Relaxed structures: I4/mmm Nd2O2Te(103) on F-43m CdSe(110)

3 cells of Nd2O2Te(103) on 4 of CdSe(110), with [3-3-1] along [1-1-1]; the film is strained by +0.7% and −2.3% in the plane and +1.1% along its normal. The learned potential PET-MAD placed the film on the substrate, for up to three pairs of terminations. DFT then relaxed up to 6 Å on each side of the interface, with the rest of the substrate held and the rest of the film rigid, and the same atoms of each slab alone.

The interface (44 Cd, 42 Nd, 42 O, 44 Se and 21 Te atoms), relaxed in r2SCAN+rVV10:
193
Lattice="8.6421 6.1109 0 -8.6421 6.1109 0 0 0 57.6" pbc="T T F"
Se -2.155 1.693 7.057
Se 2.166 1.693 7.057
Se -2.155 7.804 7.057
Se 2.166 7.804 7.057
Cd 0.005 0.479 7.789
Cd -4.316 6.59 7.789
Cd 0.005 6.59 7.789
Cd 4.326 6.59 7.789
Cd -2.156 3.071 9.282
Cd 2.165 3.071 9.282
Cd -2.156 9.182 9.282
Cd 2.165 9.182 9.282
Se -4.318 4.598 9.451
Se 0.004 4.598 9.451
Se 4.325 4.598 9.451
Se 0.003 10.708 9.451
Se -2.156 1.574 11.519
Se 2.165 1.574 11.519
Se -2.156 7.685 11.519
Se 2.165 7.685 11.519
Cd 0.005 0.041 11.608
Cd -4.316 6.152 11.608
Cd 0.005 6.152 11.608
Cd 4.326 6.152 11.608
Cd -2.16 3.055 13.714
Cd 2.16 3.055 13.714
Se -4.321 4.583 13.714
Se 0 4.583 13.714
Se 4.321 4.583 13.714
Cd -2.16 9.166 13.714
Cd 2.16 9.166 13.714
Se 0 10.694 13.714
Cd 0 0 15.874
Se -2.161 1.528 15.874
Se 2.161 1.528 15.874
Cd -4.321 6.111 15.874
Cd 0 6.111 15.874
Cd 4.321 6.111 15.874
Se -2.16 7.639 15.874
Se 2.16 7.639 15.874
Cd -2.16 3.055 18.035
Cd 2.16 3.055 18.035
Se -4.321 4.583 18.035
Se 0 4.583 18.035
Se 4.321 4.583 18.035
Cd -2.16 9.166 18.035
Cd 2.16 9.166 18.035
Se 0 10.694 18.035
Cd 0 0 20.195
Se -2.16 1.528 20.195
Se 2.16 1.528 20.195
Cd -4.321 6.111 20.195
Cd 0 6.111 20.195
Cd 4.321 6.111 20.195
Se -2.16 7.639 20.195
Se 2.16 7.639 20.195
Cd -2.16 3.055 22.356
Cd 2.16 3.055 22.356
Se -4.321 4.583 22.356
Se 0 4.583 22.356
Se 4.321 4.583 22.356
Cd -2.16 9.166 22.356
Cd 2.16 9.166 22.356
Se 0 10.694 22.356
Cd -0.005 0.097 24.443
Se 2.159 7.53 24.414
Se -2.189 1.549 24.539
Cd -4.322 6.121 24.502
Se -2.167 7.623 24.494
Se 2.176 1.577 24.556
Cd -0.035 6.034 24.587
Cd 4.342 6.042 24.577
Cd 2.267 9.308 26.319
Se -0.087 10.518 26.371
Se -4.155 4.566 26.634
Cd -2.372 9.182 26.602
Cd -2.063 2.927 26.804
Cd 2.12 3.042 26.79
Se -0.005 4.634 26.863
Se 4.203 4.693 26.876
Cd 0.058 6.657 28.58
Cd 0.148 11.791 28.574
Se -6.534 7.4 28.744
Se 2.175 8.165 28.651
Cd -4.316 6.032 28.837
Cd 4.196 6.513 28.897
Se 6.675 7.391 28.888
Se -2.283 7.831 28.863
O 0.271 10.93 30.681
O 0.318 6.696 30.904
O 0.35 2.833 31.112
Te -4.572 4.77 31.415
Nd 1.159 8.868 31.432
Nd -1.861 2.738 31.642
Nd 6.74 4.785 31.636
Nd -7.44 6.92 31.596
Nd -1.903 6.829 31.698
Te 3.942 6.724 31.82
Nd 1.17 4.763 31.865
Te -4.667 8.886 31.918
O -0.966 8.878 32.345
O 7.64 6.795 32.383
O -1.065 4.795 32.463
O -2.372 2.728 33.925
O 6.338 4.78 33.914
O -2.337 6.836 33.971
Te 1.35 10.885 34.469
Nd 4.095 4.756 34.643
Nd -4.57 6.853 34.638
Nd 4.059 8.833 34.647
Te 1.246 2.748 34.734
Nd -1.519 4.77 34.727
Te 1.275 6.822 34.669
Nd 7.159 6.823 34.673
Nd -1.464 8.864 34.672
O -3.733 4.775 35.398
O 4.951 6.814 35.423
O -3.66 8.86 35.454
O 3.578 4.794 36.92
O -5.064 6.831 36.92
O 3.578 8.867 36.92
Nd 1.329 4.863 37.627
Nd -7.313 6.9 37.627
Nd 1.329 8.937 37.627
Te -1.421 2.764 37.65
Nd -4.167 4.741 37.686
Te -1.422 6.838 37.65
Nd 4.476 6.778 37.686
Nd -4.167 8.815 37.686
Te -1.422 10.912 37.65
O 2.221 2.778 38.392
O -6.421 4.815 38.392
O 2.221 6.852 38.392
O 0.864 0.72 39.897
O 0.865 4.794 39.897
O 0.864 8.867 39.897
Te 4.507 4.801 40.627
Nd -1.384 4.863 40.603
Te -4.135 6.838 40.627
Nd 7.258 6.9 40.603
Nd -1.384 8.937 40.603
Te 4.507 8.875 40.627
Nd 1.762 2.704 40.662
Nd 1.762 6.778 40.662
Nd 1.762 10.852 40.662
O -0.492 2.778 41.368
O -0.492 6.852 41.368
O -0.492 10.926 41.368
O -1.849 4.794 42.873
O 6.793 6.831 42.873
O -1.849 8.867 42.873
Nd -0.952 2.704 43.638
Te 1.793 4.801 43.603
Nd -4.098 4.863 43.58
Te -6.849 6.838 43.603
Nd -0.952 6.778 43.638
Nd 4.544 6.9 43.58
Nd -4.098 8.937 43.58
Te 1.793 8.875 43.603
Nd -0.952 10.852 43.638
O -3.206 2.778 44.345
O 5.436 4.815 44.345
O -3.206 6.852 44.345
O -4.546 4.826 45.89
O 4.096 6.863 45.89
O -4.546 8.9 45.89
Nd 1.861 2.785 46.563
Nd -6.781 4.822 46.563
Nd 1.861 6.859 46.563
Te -0.894 0.745 46.679
Nd -3.635 2.791 46.712
Te -0.894 4.819 46.679
Nd 5.007 4.828 46.712
Nd -3.635 6.865 46.712
Te -0.894 8.893 46.679
O 2.734 4.825 47.387
O -5.908 6.862 47.387
O 2.734 8.899 47.387
O 1.425 2.787 48.917
O 1.426 6.861 48.917
O 1.425 10.935 48.917
Nd -0.766 2.784 49.701
Te -3.592 4.82 49.683
Nd 2.346 4.825 49.669
Nd -6.296 6.862 49.669
Nd -0.766 6.858 49.701
Te 5.05 6.857 49.683
Te -3.592 8.894 49.683
Nd 2.346 8.899 49.669
Nd -0.766 10.932 49.701
O 0.116 0.749 50.416
O 0.116 4.823 50.416
O 0.116 8.897 50.416

The strained slab of I4/mmm Nd2O2Te(103) alone (42 Nd, 42 O and 21 Te atoms), relaxed in r2SCAN+rVV10:
105
Lattice="8.6421 6.1109 0 -8.6421 6.1109 0 0 0 33.6" pbc="T T F"
O 0.327 2.748 7.124
O 0.327 6.822 7.124
O 0.327 10.896 7.124
Nd 1.18 4.786 7.845
Nd -7.462 6.823 7.845
Nd 1.18 8.86 7.845
Nd -1.868 2.747 7.907
Te -4.584 4.784 7.865
Nd -1.868 6.821 7.907
Te 4.058 6.821 7.865
Te -4.584 8.858 7.865
Nd -1.868 10.895 7.907
O -0.987 0.71 8.612
O -0.987 4.784 8.612
O -0.987 8.858 8.612
O -2.28 2.746 10.144
O 6.362 4.783 10.144
O -2.28 6.82 10.144
Te 1.324 2.747 10.796
Nd 4.107 4.781 10.79
Nd -4.535 6.818 10.79
Te 1.324 6.821 10.796
Nd 4.107 8.855 10.79
Te 1.324 10.895 10.796
Nd -1.448 4.784 10.914
Nd 7.194 6.82 10.914
Nd -1.448 8.857 10.914
O -3.661 4.783 11.594
O 4.981 6.819 11.594
O -3.661 8.857 11.594
O 3.62 4.796 13.09
O -5.022 6.833 13.09
O 3.62 8.87 13.09
Te -1.38 2.766 13.82
Nd 1.371 4.865 13.797
Te -1.38 6.84 13.82
Nd -7.271 6.902 13.797
Nd 1.371 8.939 13.797
Te -1.38 10.914 13.82
Nd -4.125 4.743 13.855
Nd 4.517 6.78 13.855
Nd -4.125 8.817 13.855
O 2.263 2.78 14.562
O -6.379 4.817 14.562
O 2.263 6.854 14.562
O 0.906 0.722 16.066
O 0.906 4.796 16.066
O 0.906 8.87 16.066
Nd 1.804 2.706 16.832
Te 4.549 4.803 16.797
Nd -1.343 4.865 16.773
Te -4.093 6.84 16.797
Nd 1.804 6.78 16.832
Nd 7.299 6.902 16.773
Nd -1.343 8.939 16.773
Te 4.549 8.877 16.797
Nd 1.804 10.854 16.832
O -0.451 2.78 17.538
O -0.451 6.854 17.538
O -0.45 10.928 17.538
O -1.807 4.796 19.043
O 6.835 6.833 19.043
O -1.807 8.87 19.043
Nd -4.056 4.865 19.75
Nd 4.586 6.902 19.75
Nd -4.056 8.939 19.75
Nd -0.91 2.706 19.808
Te 1.835 4.803 19.773
Te -6.807 6.84 19.773
Nd -0.91 6.78 19.808
Te 1.835 8.877 19.773
Nd -0.91 10.854 19.808
O -3.164 2.78 20.515
O 5.478 4.817 20.515
O -3.164 6.854 20.515
O -4.504 4.828 22.06
O 4.138 6.865 22.06
O -4.504 8.902 22.06
Nd 1.903 2.787 22.732
Nd -6.739 4.824 22.732
Nd 1.903 6.861 22.732
Te -0.853 0.747 22.849
Te -0.853 4.821 22.849
Te -0.853 8.895 22.849
Nd -3.594 2.793 22.882
Nd 5.049 4.83 22.882
Nd -3.593 6.867 22.882
O 2.776 4.827 23.557
O -5.867 6.864 23.557
O 2.776 8.901 23.557
O 1.467 2.789 25.087
O 1.467 6.863 25.087
O 1.467 10.937 25.087
Nd 2.388 4.827 25.839
Nd -6.254 6.864 25.839
Nd 2.388 8.901 25.839
Nd -0.725 2.786 25.871
Te -3.551 4.822 25.852
Nd -0.725 6.86 25.871
Te 5.091 6.859 25.852
Te -3.551 8.896 25.852
Nd -0.725 10.934 25.871
O 0.158 0.751 26.585
O 0.158 4.825 26.585
O 0.158 8.899 26.585
